Relaxed structures from a DFT study of Ni on W's site at the 1/2⟨111⟩ screw dislocation in W (Im-3m)

They can include metastable forms and reference structures, such as a clean host or a free molecule. Learned potentials proposed many of the starting structures, and made any amorphous part.

The defect in the dipole's cell (NiW692), relaxed in PBEsol with the first 510 atoms held:
693
Lattice="27.0911 -24.573 1.3645 27.0911 24.573 -1.3645 0 0 8.1959" pbc="T T T"
W 27.739 21.22 -1.048
W 14.846 12.286 -0.56
W 38.057 12.286 -0.622
W 18.725 10.058 -0.394
W 34.188 10.056 -0.444
W 18.725 14.513 -0.394
W 34.188 14.516 -0.444
W 18.73 5.598 -0.292
W 22.596 7.825 -0.271
W 30.321 7.82 -0.297
W 26.46 10.053 -0.285
W 22.595 12.285 -0.315
W 30.324 12.285 -0.341
W 26.46 14.517 -0.285
W 22.596 16.746 -0.27
W 30.321 16.75 -0.297
W 30.312 3.35 -0.165
W 26.457 5.587 -0.202
W 26.457 18.983 -0.201
W 30.312 21.222 -0.164
W 18.73 1.13 -0.056
W 9.648 3.382 -0.082
W 22.593 3.359 -0.137
W 44.512 5.593 -0.102
W 26.447 1.117 -0.048
W 26.448 23.455 -0.047
W 40.648 3.377 0.072
W 9.663 7.834 0.073
W 34.16 -3.37 0.227
W 14.889 -1.138 0.218
W 38.027 -1.144 0.23
W 40.638 7.83 0.151
W 47.11 -3.366 0.29
W 13.558 5.616 0.33
W 13.552 10.061 0.293
W 4.501 -1.111 0.377
W 43.255 -1.134 0.372
W 50.966 -1.122 0.412
W 36.764 5.599 0.416
W 36.767 10.057 0.356
W 36.767 14.515 0.355
W 14.84 -5.6 0.491
W 8.349 1.134 0.536
W 47.103 1.11 0.531
W 17.436 7.83 0.506
W 32.897 7.823 0.546
W 17.432 12.285 0.46
W 32.9 12.285 0.502
W 32.897 16.749 0.546
W 38.052 -10.062 0.614
W 38.046 -5.617 0.577
W 4.494 3.365 0.618
W 21.306 10.056 0.584
W 29.036 10.053 0.603
W 25.172 12.285 0.616
W 21.306 14.514 0.584
W 29.035 14.518 0.603
W 13.577 1.143 0.677
W 36.715 1.137 0.689
W 17.444 3.369 0.681
W 32.885 3.353 0.693
W 21.307 5.595 0.679
W 29.031 5.586 0.688
W 25.172 7.822 0.658
W 25.172 16.748 0.659
W 21.307 18.976 0.68
W 29.031 18.985 0.689
W 10.966 -7.831 0.756
W 41.941 -7.835 0.835
W 10.956 -3.378 0.835
W 25.167 3.355 0.781
W 43.236 3.365 0.773
W 25.166 21.217 0.783
W 21.302 1.125 0.865
W 29.02 1.113 0.852
W 8.365 5.604 0.854
W 43.219 7.826 0.924
W 7.092 -5.594 1.009
W 41.956 -3.383 0.989
W 17.446 -1.116 1.026
W 32.874 -1.131 0.963
W 45.821 -5.601 1.074
W 39.346 1.143 1.141
W 12.257 3.415 1.137
W 39.347 5.603 1.138
W 12.257 7.837 1.137
W 39.348 10.059 1.138
W 32.874 -18.973 1.198
W 49.684 -3.36 1.23
W 7.067 -1.116 1.246
W 36.739 -3.383 1.285
W 45.821 -1.131 1.311
W 16.141 10.059 1.327
W 35.477 12.286 1.317
W 16.141 14.512 1.328
W 36.754 -7.834 1.438
W 13.556 -3.378 1.437
W 3.211 1.126 1.408
W 49.675 1.114 1.422
W 16.149 5.603 1.419
W 35.477 7.826 1.351
W 35.476 16.746 1.351
W 13.547 -12.287 1.528
W 36.758 -12.287 1.467
W 13.547 -7.831 1.515
W 35.459 3.365 1.501
W 20.017 7.828 1.501
W 23.884 10.054 1.53
W 31.611 10.053 1.461
W 20.015 12.285 1.454
W 27.748 12.285 1.518
W 23.884 14.516 1.531
W 31.611 14.518 1.461
W 20.017 16.743 1.502
W 10.935 1.141 1.594
W 41.98 1.137 1.584
W 7.069 3.37 1.591
W 45.81 3.354 1.582
W 23.882 5.591 1.617
W 31.605 5.588 1.551
W 27.747 7.82 1.56
W 27.747 16.75 1.561
W 23.882 18.98 1.618
W 31.605 18.983 1.552
W 40.643 -10.062 1.658
W 40.648 -5.617 1.696
W 16.163 1.133 1.737
W 31.592 1.111 1.744
W 20.019 3.365 1.655
W 27.739 3.351 1.683
W 27.739 21.22 1.684
W 9.673 -5.6 1.781
W 23.876 1.121 1.778
W 27.728 -23.452 1.859
W 44.527 -7.831 1.871
W 35.441 -1.134 1.903
W 10.956 5.617 1.943
W 41.931 5.599 1.859
W 41.928 10.058 1.919
W 23.865 -21.221 1.955
W 44.535 -3.37 2.048
W 40.669 -1.142 2.046
W 5.793 -3.355 2.058
W 16.145 -3.365 2.138
W 9.624 -1.138 2.056
W 38.057 7.83 2.124
W 38.057 12.286 2.11
W 35.455 -5.603 2.22
W 1.929 -1.114 2.218
W 48.393 -1.127 2.232
W 38.048 3.378 2.202
W 14.85 7.834 2.201
W 14.846 12.286 2.172
W 35.463 -14.513 2.311
W 5.783 1.13 2.329
W 52.247 1.117 2.321
W 18.725 10.058 2.338
W 34.188 10.056 2.288
W 18.725 14.513 2.338
W 34.188 14.516 2.288
W 44.537 1.116 2.394
W 14.865 3.382 2.354
W 48.383 3.351 2.439
W 18.73 5.598 2.44
W 34.182 5.592 2.377
W 30.321 7.82 2.435
W 26.46 10.053 2.447
W 22.595 12.285 2.417
W 30.324 12.285 2.391
W 26.46 14.517 2.447
W 30.321 16.75 2.435
W 39.348 -12.287 2.501
W 12.256 -10.059 2.502
W 39.347 -7.838 2.502
W 12.257 -5.603 2.502
W 39.347 -3.416 2.502
W 12.258 -1.144 2.499
W 26.457 5.587 2.53
W 22.596 7.825 2.461
W 22.596 16.746 2.462
W 26.457 18.983 2.531
W 34.158 1.115 2.613
W 9.648 3.382 2.65
W 22.593 3.359 2.595
W 30.312 3.35 2.567
W 44.512 5.593 2.63
W 30.312 21.222 2.568
W 18.73 1.13 2.676
W 26.447 1.117 2.684
W 26.448 23.455 2.685
W 43.239 -5.604 2.786
W 40.648 3.377 2.804
W 9.663 7.834 2.805
W 26.437 -21.217 2.856
W 8.368 -3.366 2.867
W 40.638 7.83 2.883
W 34.16 -3.37 2.959
W 47.11 -3.366 3.022
W 14.889 -1.138 2.95
W 38.027 -1.144 2.962
W 13.552 10.061 3.025
W 34.168 -16.743 3.132
W 4.501 -1.111 3.109
W 43.255 -1.134 3.104
W 50.966 -1.122 3.144
W 13.558 5.616 3.062
W 36.764 5.599 3.148
W 36.767 10.057 3.088
W 36.767 14.515 3.087
W 14.84 -5.6 3.223
W 17.436 7.83 3.238
W 17.432 12.285 3.192
W 32.9 12.285 3.234
W 38.052 -14.512 3.345
W 38.052 -10.062 3.346
W 38.046 -5.617 3.309
W 8.349 1.134 3.268
W 47.103 1.11 3.263
W 32.897 7.823 3.278
W 21.306 10.056 3.316
W 29.036 10.053 3.335
W 25.172 12.285 3.348
W 21.306 14.514 3.316
W 29.035 14.518 3.335
W 32.897 16.749 3.278
W 13.577 1.143 3.409
W 36.715 1.138 3.421
W 4.494 3.365 3.35
W 17.444 3.369 3.413
W 32.885 3.353 3.425
W 21.307 5.595 3.411
W 29.031 5.586 3.42
W 25.172 7.822 3.39
W 25.172 16.748 3.391
W 21.307 18.976 3.412
W 29.031 18.985 3.421
W 10.966 -7.831 3.488
W 25.167 3.355 3.513
W 43.236 3.365 3.505
W 25.166 21.217 3.515
W 41.941 -7.835 3.567
W 10.956 -3.378 3.567
W 21.302 1.125 3.597
W 29.02 1.113 3.584
W 8.365 5.604 3.586
W 7.092 -5.594 3.741
W 41.956 -3.383 3.721
W 32.874 -1.131 3.695
W 43.219 7.826 3.656
W 29.011 -21.213 3.774
W 45.821 -5.601 3.806
W 17.446 -1.116 3.758
W 32.874 -18.973 3.93
W 39.346 1.143 3.873
W 12.257 3.415 3.869
W 39.347 5.603 3.87
W 12.257 7.837 3.869
W 39.348 10.059 3.87
W 36.739 -3.383 4.017
W 49.684 -3.36 3.962
W 7.067 -1.116 3.978
W 45.821 -1.131 4.042
W 35.477 12.286 4.049
W 3.211 1.126 4.14
W 35.477 7.826 4.083
W 16.141 10.059 4.059
W 16.141 14.512 4.06
W 35.476 16.746 4.083
W 36.758 -12.287 4.199
W 13.547 -7.831 4.247
W 36.754 -7.834 4.17
W 13.556 -3.378 4.169
W 49.675 1.114 4.154
W 35.459 3.365 4.233
W 16.149 5.603 4.151
W 20.017 7.828 4.233
W 31.611 10.053 4.193
W 20.015 12.285 4.186
W 31.611 14.518 4.193
W 20.017 16.743 4.234
W 13.547 -12.287 4.26
W 10.935 1.141 4.326
W 41.98 1.137 4.316
W 7.069 3.37 4.323
W 45.811 3.354 4.314
W 23.882 5.591 4.349
W 31.605 5.588 4.283
W 27.747 7.82 4.292
W 23.884 10.054 4.262
W 27.748 12.285 4.25
W 23.884 14.516 4.263
W 27.747 16.75 4.293
W 31.605 18.983 4.283
W 40.643 -10.062 4.39
W 40.648 -5.617 4.428
W 20.019 3.365 4.387
W 27.739 3.351 4.415
W 23.882 18.98 4.35
W 27.739 21.22 4.416
W 9.673 -5.6 4.513
W 16.163 1.133 4.469
W 23.876 1.121 4.51
W 31.592 1.111 4.475
W 27.728 -23.452 4.591
W 44.527 -7.831 4.603
W 35.441 -1.134 4.635
W 41.931 5.599 4.591
W 23.865 -21.221 4.687
W 10.956 5.617 4.675
W 41.928 10.058 4.651
W 5.793 -3.355 4.79
W 44.535 -3.37 4.78
W 9.624 -1.138 4.788
W 40.669 -1.142 4.778
W 38.057 12.286 4.842
W 16.145 -3.365 4.87
W 38.048 3.378 4.934
W 14.85 7.834 4.933
W 38.057 7.83 4.856
W 14.846 12.286 4.904
W 35.463 -14.513 5.043
W 35.455 -5.603 4.952
W 1.929 -1.114 4.95
W 48.393 -1.127 4.964
W 34.188 10.056 5.02
W 34.188 14.516 5.02
W 5.783 1.13 5.061
W 44.537 1.116 5.126
W 52.247 1.117 5.053
W 14.865 3.382 5.086
W 34.182 5.592 5.109
W 18.725 10.058 5.07
W 22.595 12.285 5.149
W 30.324 12.285 5.123
W 18.725 14.513 5.07
W 39.348 -12.287 5.233
W 12.256 -10.059 5.234
W 39.347 -7.838 5.234
W 12.257 -5.603 5.234
W 39.347 -3.416 5.234
W 12.258 -1.144 5.231
W 48.383 3.351 5.171
W 18.73 5.598 5.172
W 22.596 7.825 5.193
W 30.321 7.82 5.167
W 26.46 10.053 5.179
W 26.46 14.517 5.179
W 22.596 16.746 5.194
W 30.321 16.75 5.167
W 34.158 1.115 5.345
W 22.593 3.359 5.327
W 30.312 3.35 5.299
W 26.457 5.587 5.262
W 26.457 18.983 5.263
W 30.312 21.222 5.3
W 18.73 1.13 5.408
W 26.447 1.117 5.416
W 9.648 3.382 5.382
W 44.512 5.593 5.362
W 26.448 23.455 5.417
W 43.239 -5.604 5.518
W 40.648 3.377 5.536
W 9.663 7.834 5.537
W 26.437 -21.217 5.588
W 8.368 -3.366 5.599
W 40.638 7.83 5.615
W 34.16 -3.37 5.691
W 14.889 -1.138 5.682
W 38.027 -1.144 5.694
W 47.11 -3.366 5.754
W 4.501 -1.111 5.841
W 43.255 -1.134 5.836
W 13.558 5.616 5.794
W 13.552 10.061 5.757
W 36.767 10.057 5.819
W 36.767 14.515 5.819
W 34.168 -16.743 5.864
W 50.966 -1.122 5.876
W 36.764 5.599 5.88
W 17.432 12.285 5.924
W 14.84 -5.6 5.955
W 38.046 -5.617 6.041
W 8.349 1.134 6
W 47.103 1.11 5.995
W 17.436 7.83 5.97
W 32.897 7.823 6.01
W 21.306 10.056 6.048
W 32.9 12.285 5.966
W 21.306 14.514 6.048
W 32.897 16.749 6.01
W 38.052 -14.512 6.077
W 38.052 -10.062 6.078
W 13.577 1.143 6.141
W 4.494 3.365 6.082
W 17.444 3.369 6.145
W 21.307 5.595 6.143
W 25.172 7.822 6.122
W 29.036 10.053 6.067
W 25.172 12.285 6.08
W 29.035 14.518 6.067
W 25.172 16.748 6.123
W 21.307 18.976 6.144
W 10.966 -7.831 6.22
W 36.715 1.138 6.153
W 25.167 3.355 6.245
W 32.885 3.353 6.157
W 43.236 3.365 6.237
W 29.031 5.586 6.152
W 29.031 18.985 6.153
W 25.166 21.217 6.247
W 41.941 -7.835 6.299
W 10.956 -3.378 6.299
W 21.302 1.125 6.329
W 29.02 1.113 6.316
W 8.365 5.604 6.318
W 32.874 -1.131 6.427
W 43.219 7.826 6.388
W 29.011 -21.213 6.506
W 7.092 -5.594 6.473
W 45.821 -5.601 6.538
W 41.956 -3.383 6.453
W 17.446 -1.116 6.49
W 39.346 1.143 6.604
W 12.257 3.415 6.601
W 39.347 5.603 6.602
W 12.257 7.837 6.601
W 39.348 10.059 6.602
W 32.874 -18.973 6.662
W 36.739 -3.383 6.749
W 49.684 -3.36 6.693
W 7.067 -1.116 6.71
W 45.821 -1.131 6.774
W 35.477 7.826 6.815
W 16.141 10.059 6.791
W 35.477 12.286 6.781
W 16.141 14.512 6.792
W 35.476 16.746 6.815
W 36.758 -12.287 6.931
W 36.754 -7.834 6.902
W 13.556 -3.378 6.901
W 3.211 1.126 6.872
W 49.675 1.114 6.886
W 16.149 5.603 6.883
W 31.611 10.053 6.925
W 20.015 12.285 6.918
W 31.611 14.518 6.926
W 13.547 -12.287 6.992
W 13.547 -7.831 6.979
W 41.98 1.137 7.048
W 35.459 3.365 6.965
W 45.81 3.354 7.046
W 31.605 5.588 7.015
W 20.017 7.828 6.965
W 27.747 7.82 7.024
W 23.884 10.054 6.994
W 27.748 12.285 6.982
W 23.884 14.516 6.995
W 20.017 16.743 6.966
W 27.747 16.75 7.025
W 31.605 18.983 7.016
W 40.643 -10.062 7.122
W 10.935 1.141 7.058
W 7.069 3.37 7.055
W 20.019 3.365 7.119
W 27.739 3.351 7.147
W 23.882 5.591 7.081
W 23.882 18.98 7.082
W 9.673 -5.6 7.245
W 40.648 -5.617 7.16
W 16.163 1.133 7.201
W 23.876 1.121 7.242
W 31.592 1.111 7.208
W 27.728 -23.452 7.323
W 44.527 -7.831 7.335
W 41.931 5.599 7.323
W 23.865 -21.221 7.419
W 35.441 -1.134 7.367
W 10.956 5.617 7.407
W 41.928 10.058 7.383
W 5.793 -3.355 7.522
W 44.535 -3.37 7.512
W 9.624 -1.138 7.52
W 40.669 -1.142 7.51
W 16.145 -3.365 7.602
W 38.057 7.83 7.588
W 35.455 -5.603 7.684
W 1.929 -1.114 7.682
W 48.393 -1.127 7.696
W 38.048 3.378 7.666
W 14.85 7.834 7.665
W 35.463 -14.513 7.775
W 5.783 1.13 7.793
W 52.247 1.117 7.785
W 14.865 3.382 7.819
W 34.182 5.592 7.841
W 44.537 1.116 7.858
W 48.383 3.351 7.903
W 39.348 -12.287 7.966
W 12.256 -10.059 7.966
W 39.347 -7.838 7.966
W 12.257 -5.603 7.966
W 39.347 -3.416 7.966
W 12.258 -1.144 7.963
W 34.158 1.115 8.077
W 43.239 -5.604 8.25
W 26.437 -21.217 8.32
W 8.368 -3.366 8.331
W 34.168 -16.743 8.596
W 38.052 -14.512 8.809
W 29.011 -21.213 9.238
W 18.721 -3.356 0.215
W 47.091 5.591 0.723
W 29.009 -3.363 1.043
W 25.157 -1.12 0.955
W 25.147 -18.982 1.108
W 25.146 -5.599 1.106
W 21.294 -3.354 1.072
W 21.285 -16.748 1.206
W 29.007 -16.745 1.177
W 25.144 -14.507 1.192
W 21.289 -12.28 1.249
W 29.002 -12.282 1.223
Ni 25.176 -10.053 1.193
W 21.29 -7.825 1.204
W 28.999 -7.832 1.177
W 32.872 -5.6 1.199
W 32.877 -14.513 1.301
W 17.419 -10.057 1.35
W 32.877 -10.059 1.301
W 17.423 -5.593 1.262
W 17.418 -14.515 1.351
W 20.013 -1.113 1.895
W 27.728 -1.124 1.86
W 27.721 -18.979 2.021
W 27.718 -5.598 2.021
W 23.866 -3.358 1.954
W 31.584 -3.367 1.984
W 23.859 -16.745 2.079
W 31.585 -16.742 2.137
W 27.718 -14.513 2.11
W 23.859 -12.276 2.119
W 27.716 -10.058 2.105
W 23.858 -7.831 2.072
W 31.581 -7.83 2.137
W 20.003 -5.592 2.086
W 19.997 -14.514 2.178
W 31.585 -12.285 2.184
W 19.998 -10.053 2.18
W 16.129 -12.286 2.321
W 35.462 -10.06 2.311
W 16.13 -7.827 2.288
W 22.585 -1.115 2.787
W 30.301 -1.128 2.774
W 22.575 -5.591 2.949
W 18.72 -3.355 2.946
W 26.437 -3.362 2.856
W 22.574 -18.984 2.951
W 30.296 -18.975 2.96
W 26.432 -16.744 2.981
W 22.57 -14.515 3.037
W 26.416 -12.259 3.006
W 22.598 -10.053 3.019
W 26.412 -7.857 2.956
W 30.292 -5.6 2.959
W 18.708 -16.749 3.094
W 30.294 -14.513 3.055
W 18.708 -12.284 3.138
W 30.296 -10.057 3.056
W 18.711 -7.825 3.093
W 34.167 -7.831 3.134
W 34.171 -12.286 3.179
W 14.839 -10.058 3.283
W 47.091 5.591 3.455
W 25.157 -1.121 3.686
W 25.147 -18.981 3.84
W 25.147 -5.596 3.837
W 21.294 -3.355 3.803
W 29.009 -3.363 3.775
W 21.285 -16.747 3.937
W 29.007 -16.744 3.91
W 25.144 -14.511 3.924
W 25.142 -10.056 3.916
W 21.286 -7.824 3.936
W 29.002 -7.829 3.908
W 32.871 -5.601 3.931
W 32.877 -14.513 4.033
W 21.284 -12.282 3.982
W 29.005 -12.285 3.956
W 32.874 -10.059 4.033
W 17.424 -5.594 3.994
W 17.418 -14.515 4.083
W 17.42 -10.056 4.083
W 20.013 -1.113 4.627
W 27.728 -1.124 4.593
W 27.714 -5.605 4.747
W 23.865 -3.356 4.686
W 31.583 -3.368 4.716
W 27.72 -18.978 4.754
W 23.857 -16.747 4.811
W 27.713 -14.505 4.838
W 27.712 -10.056 4.837
W 23.86 -7.829 4.804
W 20.002 -5.59 4.819
W 31.585 -16.742 4.87
W 19.996 -14.516 4.91
W 23.859 -12.279 4.851
W 31.587 -12.285 4.917
W 20.006 -10.054 4.907
W 31.584 -7.83 4.87
W 35.462 -10.06 5.043
W 16.13 -7.827 5.02
W 16.129 -12.286 5.054
W 22.585 -1.116 5.518
W 30.301 -1.128 5.506
W 26.437 -3.36 5.588
W 22.574 -18.983 5.683
W 30.296 -18.975 5.692
W 26.432 -16.745 5.713
W 26.428 -7.83 5.712
W 22.579 -5.598 5.684
W 30.293 -5.598 5.691
W 18.721 -3.356 5.678
W 18.709 -16.747 5.825
W 22.576 -14.506 5.773
W 30.295 -14.514 5.787
W 26.428 -12.28 5.76
W 22.576 -10.053 5.773
W 30.284 -10.057 5.791
W 18.71 -7.825 5.825
W 18.708 -12.284 5.87
W 34.169 -12.286 5.91
W 34.165 -7.831 5.865
W 14.839 -10.058 6.016
W 47.091 5.591 6.187
W 25.157 -1.121 6.419
W 21.294 -3.354 6.535
W 29.008 -3.364 6.506
W 25.147 -18.981 6.573
W 29.006 -16.743 6.641
W 29.003 -7.83 6.64
W 25.146 -5.593 6.568
W 21.285 -16.748 6.669
W 25.143 -14.512 6.656
W 21.286 -12.283 6.713
W 29.005 -12.283 6.687
W 25.143 -10.053 6.663
W 21.287 -7.822 6.667
W 17.424 -5.594 6.727
W 32.871 -5.6 6.663
W 17.419 -14.515 6.815
W 32.877 -14.513 6.765
W 17.421 -10.056 6.814
W 32.876 -10.059 6.765
W 27.728 -1.123 7.324
W 23.866 -3.357 7.418
W 31.584 -3.367 7.447
W 20.013 -1.113 7.359
W 27.721 -18.98 7.485
W 23.858 -16.746 7.543
W 27.72 -5.594 7.483
W 31.586 -16.743 7.601
W 19.997 -14.515 7.642
W 27.718 -14.515 7.572
W 23.874 -12.254 7.606
W 31.585 -12.284 7.649
W 19.998 -10.054 7.643
W 27.684 -10.056 7.592
W 23.871 -7.847 7.558
W 31.582 -7.831 7.602
W 20.002 -5.591 7.551
W 16.128 -12.286 7.786
W 35.462 -10.06 7.775
W 16.129 -7.827 7.752
W 30.301 -1.128 8.238
W 26.436 -3.361 8.321
W 22.585 -1.116 8.251
W 22.574 -18.983 8.415
W 30.296 -18.975 8.424
W 26.431 -16.743 8.445
W 26.427 -7.827 8.443
W 22.575 -5.59 8.411
W 30.292 -5.6 8.423
W 22.572 -14.513 8.499
W 30.294 -14.512 8.519
W 26.429 -12.281 8.491
W 22.58 -10.051 8.506
W 30.293 -10.057 8.517
W 18.708 -16.748 8.558
W 18.71 -12.284 8.602
W 34.17 -12.286 8.643
W 18.712 -7.825 8.557
W 34.166 -7.83 8.597
W 14.839 -10.058 8.747
